Relaxed structures: YZrGe

In YZrGe, every Zr atom was replaced by Nb, Hf or Ta. Each began in the structure of YZrGe, and the atoms and the lattice relaxed within its symmetry.

YZrGe (I4/mmm), relaxed in PBEsol (VASP):
{"group": "I4/mmm", "cell": {"a": 4.091, "c": 15.862}, "sites": [["Ge", "4e", 0, 0, 0.3689], ["Y", "4e", 0, 0, 0.1772], ["Zr", "4c", 0, 0.5, 0]]}

YNbGe (I4/mmm), relaxed in PBEsol (VASP):
{"group": "I4/mmm", "cell": {"a": 3.965, "c": 15.587}, "sites": [["Ge", "4e", 0, 0, 0.3741], ["Nb", "4c", 0, 0.5, 0], ["Y", "4e", 0, 0, 0.1752]]}

YHfGe (I4/mmm), relaxed in PBEsol (VASP):
{"group": "I4/mmm", "cell": {"a": 4.09, "c": 15.671}, "sites": [["Ge", "4e", 0, 0, 0.3707], ["Hf", "4c", 0, 0.5, 0], ["Y", "4e", 0, 0, 0.1765]]}

YTaGe (I4/mmm), relaxed in PBEsol (VASP):
{"group": "I4/mmm", "cell": {"a": 3.97, "c": 15.564}, "sites": [["Ge", "4e", 0, 0, 0.3747], ["Ta", "4c", 0, 0.5, 0], ["Y", "4e", 0, 0, 0.1751]]}

YTaGe (I4/mmm), held on the lattice of YZrGe, relaxed in r2SCAN (VASP):
{"group": "I4/mmm", "cell": {"a": 4.153, "c": 15.953}, "sites": [["Ge", "4e", 0, 0, 0.3781], ["Ta", "4c", 0, 0.5, 0], ["Y", "4e", 0, 0, 0.1703]]}

YTaGe (I4/mmm), held on the lattice of YZrGe, relaxed in PBEsol (VASP):
{"group": "I4/mmm", "cell": {"a": 4.091, "c": 15.862}, "sites": [["Ge", "4e", 0, 0, 0.3776], ["Ta", "4c", 0, 0.5, 0], ["Y", "4e", 0, 0, 0.1718]]}
